Relaxed point defects in Mn2NaO4 (P2/m)

Each is one defect in a periodic cell, named by the atoms that it adds and removes. Nearby atoms may have rearranged, and its site needn't be the most stable one. Unless it was free, the lattice is the bulk crystal's, which may come from another functional.

One O vacancy (Mn24Na12O47, net moment 86 μB), relaxed in r2SCAN+U:
83
Lattice="-10.0154 0 3.3916 -6.348 8.5747 -3.833 0 -17.1493 0" pbc="T T T"
O -8.41 -8.555 -2.817
O -8.422 -5.696 -2.817
O -8.489 -2.836 -2.799
O -8.507 0.013 -2.756
O -8.506 2.876 -2.766
O -8.468 5.735 -2.799
O -10.754 -7.128 -2.275
O -10.745 -4.282 -2.275
O -10.723 7.176 -2.262
O -10.77 -1.424 -2.243
O -10.76 1.452 -2.216
O -10.734 4.33 -2.239
Na -6.787 -7.051 -1.762
O -13.479 -8.55 -1.092
O -13.479 -5.738 -1.098
O -13.533 0.022 -1.149
O -13.47 5.798 -1.072
Na -8.663 -9.949 -0.951
O -13.375 -3.012 -1.039
O -13.363 3.039 -1.015
Na -8.739 -1.52 -0.863
Na -8.775 1.418 -0.853
Na -8.779 4.305 -0.853
Na -8.954 -4.558 -0.803
O -4.032 -5.707 -0.655
O -4.012 -2.836 -0.651
O -4.001 -14.277 -0.642
O -4.026 -11.415 -0.647
O -4.053 -8.538 -0.648
O -15.769 -4.281 -0.577
O -15.778 -1.396 -0.566
O -3.998 0.021 -0.649
O -15.77 7.186 -0.568
O -15.789 -7.127 -0.546
O -15.763 1.414 -0.541
O -15.743 4.335 -0.501
Mn -3.055 -15.701 0.222
Mn -3.061 -12.844 0.195
Mn -3.11 -9.995 0.205
Mn -3.116 -7.111 0.218
Mn -3.076 -4.266 0.202
Mn -3.058 -1.409 0.181
O -6.761 -12.863 0.491
O -6.772 -9.972 0.485
O -6.741 -7.11 0.494
O -6.753 -4.255 0.533
O -6.753 -1.406 0.51
O -6.774 1.436 0.504
Na -13.356 -7.141 0.726
Na -13.853 -9.972 0.843
Na -13.783 -4.294 0.837
Na -13.715 -1.427 0.804
Na -13.731 1.478 0.814
Na -13.723 4.345 0.838
Mn -5.574 -14.286 1.009
O -9.018 -11.437 1.05
O -9.04 0.018 1.04
Mn -5.569 0.021 1.028
O -9.038 2.852 1.042
Mn -5.6 -11.432 1.056
Mn -5.597 -8.555 1.09
O -9.031 -2.828 1.071
Mn -5.571 -2.826 1.053
Mn -5.596 -5.67 1.152
O -9.044 -5.64 1.151
Mn -8.083 -15.713 1.895
Mn -8.059 -12.87 1.902
Mn -8.045 -10.061 1.928
Mn -8.065 -7.052 1.907
Mn -8.057 -4.232 1.944
Mn -8.079 -1.404 1.893
O -11.774 -12.82 2.173
O -11.78 -9.955 2.235
O -11.754 -4.287 2.225
O -11.77 -1.43 2.167
O -11.776 1.45 2.162
O -11.748 -7.131 2.279
Mn -10.587 -14.262 2.629
Mn -10.592 0.013 2.642
Mn -10.592 -11.409 2.719
Mn -10.578 -2.842 2.737
Mn -10.563 -5.689 2.79
Mn -10.661 -8.557 2.96
